Relaxed surfaces of TlAl3P4S16 (P-4)

Miller indices refer to the conventional cell with roughly a = 7.5 Å, c = 8.8 Å. A slab's termination, or an adsorbate's site, needn't be the most stable one. Unless it was free, the lattice is the bulk crystal's, which may come from another functional.

A (110) slab (6 Al, 8 P, 32 S and 2 Tl atoms), relaxed in r2SCAN+rVV10 with the first 16 atoms held:
48
Lattice="8.8333 0 0 0 10.8866 0 0 0 25.2637" pbc="T T F"
Tl 0 0 11.219
Al 0 5.443 11.219
P 2.271 8.119 11.171
P 2.271 2.767 11.267
S 3.407 4.019 12.409
S 1.14 6.972 12.435
S 3.285 9.409 12.394
S 1.253 1.658 12.62
S 5.426 6.633 12.643
S 5.548 1.175 12.696
S 7.694 4.228 12.747
S 7.58 9.485 12.877
Al 4.46 2.722 13.941
P 6.562 5.491 13.895
Al 4.374 8.165 13.941
P 6.562 10.839 13.986
S 7.837 4.073 7.12
S 7.825 9.571 7.139
S 5.269 0.958 7.179
S 5.523 6.559 7.212
P 6.686 5.152 8.188
P 6.622 10.622 8.183
Al 5.225 2.123 9.092
Al 5.379 7.56 9.206
S 7.451 1.304 9.394
S 5.371 4.258 9.571
S 7.594 6.569 9.587
S 5.501 9.691 9.715
S 1.247 9.187 9.773
S 1.106 3.883 9.984
S 3.265 1.422 10.059
S 3.383 6.786 10.055
S 7.718 1.259 15.114
S 7.496 6.878 15.054
S 5.524 4.271 15.202
S 5.41 9.74 15.247
S 1.178 3.789 15.342
S 1.098 9.288 15.456
S 3.23 1.507 15.552
S 3.388 7.043 15.668
Al 0.892 0.529 15.945
Tl 0.552 5.853 16.459
P 2.316 2.923 16.886
P 2.461 8.518 16.874
S 1.062 1.616 17.887
S 3.372 4.066 17.996
S 3.504 9.715 17.956
S 1.335 7.387 18.208

A (100) slab (12 Al, 16 P, 64 S and 4 Tl atoms), relaxed in r2SCAN+rVV10 with the first 36 atoms held:
96
Lattice="7.698 0 0 0 17.6666 0 0 0 29.796" pbc="T T F"
S 0.181 1.253 12.735
S 0.181 10.087 12.735
P 1.923 2.271 12.907
S 4.015 5.426 12.897
P 1.923 11.105 12.907
S 4.015 14.259 12.897
S 3.628 1.14 12.989
S 7.484 5.548 13.023
P 5.707 6.562 12.975
S 3.628 9.973 12.989
S 7.484 14.381 13.023
P 5.707 15.395 12.975
S 1.875 3.285 14.684
S 5.535 7.58 14.717
S 1.875 12.119 14.684
S 5.535 16.413 14.717
Tl 0 0 14.898
Al 3.849 4.374 14.898
Tl 0 8.833 14.898
Al 3.849 13.207 14.898
S 5.823 3.285 15.112
S 2.163 7.58 15.08
S 5.823 12.119 15.112
S 2.163 16.413 15.08
S 4.07 1.14 16.807
S 0.214 5.548 16.773
P 1.991 6.562 16.821
S 4.07 9.973 16.807
S 0.214 14.381 16.773
P 1.991 15.395 16.821
P 5.775 2.271 16.889
S 3.683 5.426 16.899
P 5.775 11.105 16.889
S 3.683 14.259 16.899
S 7.517 1.253 17.061
S 7.517 10.087 17.061
S 5.519 3.548 7.149
S 2.738 6.708 7.069
S 2.026 16.378 7.223
Al 4.123 5.104 7.745
Tl 6.301 16.389 7.651
S 7.008 11.051 7.761
S 4.646 13.277 7.862
S 7.527 1.374 8.582
P 5.855 2.314 8.93
P 5.522 11.542 8.879
P 2.065 15.45 8.931
S 4.113 1.174 8.971
S 0.353 5.532 8.995
S 3.981 10.143 8.99
S 0.377 14.233 8.992
P 2.158 6.515 9.105
S 3.909 14.472 9.392
S 3.715 5.399 9.842
S 1.834 8.104 10.32
S 5.779 3.388 10.698
S 1.988 16.534 10.713
Al 3.891 9.028 10.933
S 5.791 12.109 10.851
Al 3.881 0.075 10.975
Al 0.036 4.494 11.007
Al 0.012 13.282 11.022
S 1.974 3.336 11.174
S 2.003 12.217 11.196
S 5.772 7.741 11.262
S 5.841 16.617 11.302
S 1.857 7.783 18.494
S 1.926 16.575 18.534
S 5.695 3.383 18.6
S 5.724 12.169 18.622
Al 7.686 4.449 18.774
Al 3.817 8.908 18.821
Al 7.662 13.328 18.789
Al 3.807 0.195 18.863
S 1.907 3.276 18.945
S 5.71 7.701 19.083
S 1.919 12.222 19.098
S 5.864 16.937 19.476
S 3.983 14.232 19.954
S 3.789 5.638 20.404
P 5.54 15.348 20.691
S 3.717 1.309 20.806
S 7.321 5.399 20.804
S 3.585 10.007 20.825
S 7.345 14.365 20.801
P 2.176 2.708 20.917
P 5.633 6.616 20.865
P 1.843 11.147 20.866
S 0.171 10.207 21.214
S 3.052 4.444 21.934
S 0.69 2.218 22.035
Tl 1.397 7.556 22.145
Al 3.575 13.938 22.051
S 5.672 7.545 22.573
S 2.179 12.381 22.647
S 4.96 15.541 22.727

A (101) slab (6 Al, 8 P, 32 S and 2 Tl atoms), relaxed in r2SCAN+rVV10 with the first 16 atoms held:
48
Lattice="7.698 0 0 0 11.7169 0 0 0 25.9475" pbc="T T F"
Tl 0 1.602 10.947
P 1.923 4.622 10.938
P 1.991 10.343 10.904
Al 0 7.493 10.975
S 1.875 4.219 12.944
S 1.909 10.076 12.933
S 4.015 7.007 13.003
S 4.07 1.207 13.134
S 7.484 7.017 13.178
S 5.823 3.938 13.266
S 5.789 9.786 13.266
S 7.517 1.125 13.401
Al 3.849 4.899 13.82
P 5.707 7.812 13.808
Al 3.849 10.79 13.848
P 5.775 2.006 13.94
S 7.416 6.638 6.893
S 7.434 0.829 7.05
S 3.984 0.76 7.178
S 4 6.71 7.322
S 6.014 9.507 7.422
S 5.913 3.641 7.462
P 5.902 7.474 7.732
P 5.814 1.595 7.756
Al 4.626 10.829 8.598
Al 4.666 5.063 8.693
S 5.483 0.993 9.823
S 5.771 6.9 9.866
S 0.219 3.965 10.053
S 3.628 9.423 10.06
S 3.608 3.73 10.159
S 0.21 9.616 10.189
S 2.168 0.543 10.256
S 1.994 6.597 10.391
S 0.221 10.587 15.507
S 0.315 4.383 15.816
S 5.621 7.434 15.829
S 5.794 1.646 15.96
Al 0.275 2.196 16.019
S 3.759 4.236 15.965
S 2.305 6.96 16.064
S 3.601 10.338 16.065
Tl 0.238 8.226 16.61
P 2.043 5.047 16.833
P 1.736 10.931 16.794
S 1.903 1.268 17.179
S 1.372 9.864 18.475
S 1.968 4.795 18.735

A (001) slab (12 Al, 16 P, 64 S and 4 Tl atoms), relaxed in r2SCAN+rVV10 with the first 48 atoms held:
96
Lattice="7.698 0 0 0 15.396 0 0 0 32.0666" pbc="T T F"
Al 0 3.849 11.66
Al 0 11.547 11.66
S 4.015 2.001 12.626
S 3.683 5.697 12.626
S 4.015 9.699 12.626
S 3.683 13.395 12.626
S 7.484 1.875 12.748
S 0.214 5.823 12.748
S 7.484 9.573 12.748
S 0.214 13.521 12.748
P 5.707 1.923 13.762
P 1.991 5.775 13.762
P 5.707 9.621 13.762
P 1.991 13.473 13.762
S 5.535 0.181 14.78
S 2.163 7.517 14.78
S 5.535 7.88 14.78
S 2.163 15.215 14.78
S 5.789 3.628 14.894
S 1.909 4.07 14.894
S 5.789 11.326 14.894
S 1.909 11.768 14.894
Tl 0 0 16.033
Al 3.849 3.849 16.033
Tl 0 7.698 16.033
Al 3.849 11.547 16.033
S 3.628 1.909 17.173
S 4.07 5.789 17.173
S 3.628 9.607 17.173
S 4.07 13.487 17.173
S 0.181 2.163 17.287
S 7.517 5.535 17.287
S 0.181 9.861 17.287
S 7.517 13.233 17.287
P 1.923 1.991 18.305
P 5.775 5.707 18.305
P 1.923 9.689 18.305
P 5.775 13.405 18.305
S 1.875 0.214 19.319
S 5.823 7.484 19.319
S 1.875 7.912 19.319
S 5.823 15.182 19.319
S 2.001 3.683 19.441
S 5.697 4.015 19.441
S 2.001 11.381 19.441
S 5.697 11.713 19.441
Al 3.849 0 20.407
Al 3.849 7.698 20.407
Tl 1.747 0.347 6.514
S 6.138 5.813 7.547
S 0.296 9.176 7.956
S 7.372 13.606 7.981
S 4.054 5.659 8.13
S 0.154 1.978 8.222
S 3.527 1.97 8.196
S 3.703 9.579 8.285
S 3.968 13.456 8.337
P 1.813 9.255 9.117
P 5.87 13.743 9.174
P 1.85 2.012 9.265
Al 3.837 11.507 9.357
P 5.558 5.707 9.51
S 1.91 7.647 10.396
S 1.852 11.071 10.398
S 5.829 15.343 10.429
S 1.782 0.3 10.527
S 1.903 3.739 10.476
S 5.715 3.962 10.486
S 5.851 7.444 10.51
S 5.789 11.93 10.464
Al 3.79 0.036 11.454
Al 3.839 7.681 11.568
Al 7.679 11.424 20.52
Al 0.004 3.874 20.574
S 3.435 5.726 21.546
S 7.431 9.45 21.506
S 0.333 13.465 21.547
S 7.666 1.862 21.603
S 4.001 9.605 21.573
S 4.262 1.869 21.689
S 0.06 5.853 21.663
S 3.829 13.566 21.756
P 2.028 13.089 22.559
Al 3.903 3.86 22.762
P 5.739 9.579 22.782
P 6.096 1.76 22.929
P 1.706 5.895 22.896
S 2.244 11.361 23.631
S 1.975 4.046 23.826
S 5.833 11.3 23.775
S 5.808 3.612 23.853
S 5.756 7.931 23.896
S 6.194 0.199 24.031
S 1.838 7.434 24.038
S 1.852 13.284 24.593
Tl 7.524 9.55 25.451

A (110) slab (9 Al, 12 P, 48 S and 3 Tl atoms), relaxed in r2SCAN+rVV10 with the first 32 atoms held:
72
Lattice="8.8333 0 0 0 10.8866 0 0 0 30.707" pbc="T T F"
S 3.407 4.019 12.409
S 1.14 6.972 12.435
S 3.285 9.409 12.394
S 1.253 1.658 12.62
S 5.426 6.633 12.643
S 5.548 1.175 12.696
S 7.694 4.228 12.747
S 7.58 9.485 12.877
Al 4.46 2.722 13.941
P 6.562 5.491 13.895
Al 4.374 8.165 13.941
P 6.562 10.839 13.986
S 7.58 6.845 15.004
S 7.694 1.216 15.134
S 5.548 4.268 15.185
S 5.426 9.697 15.238
S 1.253 3.785 15.261
S 1.14 9.358 15.447
S 3.407 1.424 15.473
S 3.285 6.92 15.487
P 2.271 2.676 16.614
Al 0 0 16.662
Tl 0 5.443 16.662
P 2.271 8.211 16.71
S 3.285 3.966 17.837
S 1.14 1.528 17.878
S 3.407 9.462 17.852
S 5.426 1.19 18.087
S 5.548 6.618 18.139
S 1.253 7.101 18.064
S 7.694 9.671 18.191
S 7.58 4.042 18.32
S 5.255 0.951 7.143
S 7.833 4.067 7.083
S 7.812 9.557 7.098
S 5.518 6.552 7.18
P 6.615 10.616 8.141
P 6.682 5.144 8.153
Al 5.222 2.117 9.056
Al 5.395 7.558 9.173
S 7.455 1.305 9.334
S 5.38 4.248 9.546
S 7.593 6.569 9.55
S 1.289 9.162 9.745
S 5.507 9.689 9.685
S 3.28 1.412 10.047
S 1.121 3.895 9.977
S 3.423 6.757 10.05
P 2.316 8.095 11.149
Tl 8.828 10.884 11.142
Al 8.809 5.458 11.2
P 2.291 2.76 11.252
P 6.539 0.021 19.365
Al 4.391 2.741 19.435
P 6.625 5.428 19.439
Al 4.397 8.119 19.389
S 7.457 1.409 20.539
S 7.787 6.741 20.528
S 5.499 9.666 20.648
S 5.464 4.327 20.712
S 1.2 9.245 20.807
S 1.084 3.833 20.935
S 3.214 6.929 21.034
S 3.4 1.607 21.142
Al 0.925 5.968 21.411
Tl 0.531 0.413 21.926
P 2.46 3.071 22.345
P 2.306 8.37 22.366
S 3.497 4.279 23.421
S 1.043 7.066 23.356
S 3.373 9.498 23.478
S 1.343 1.93 23.679
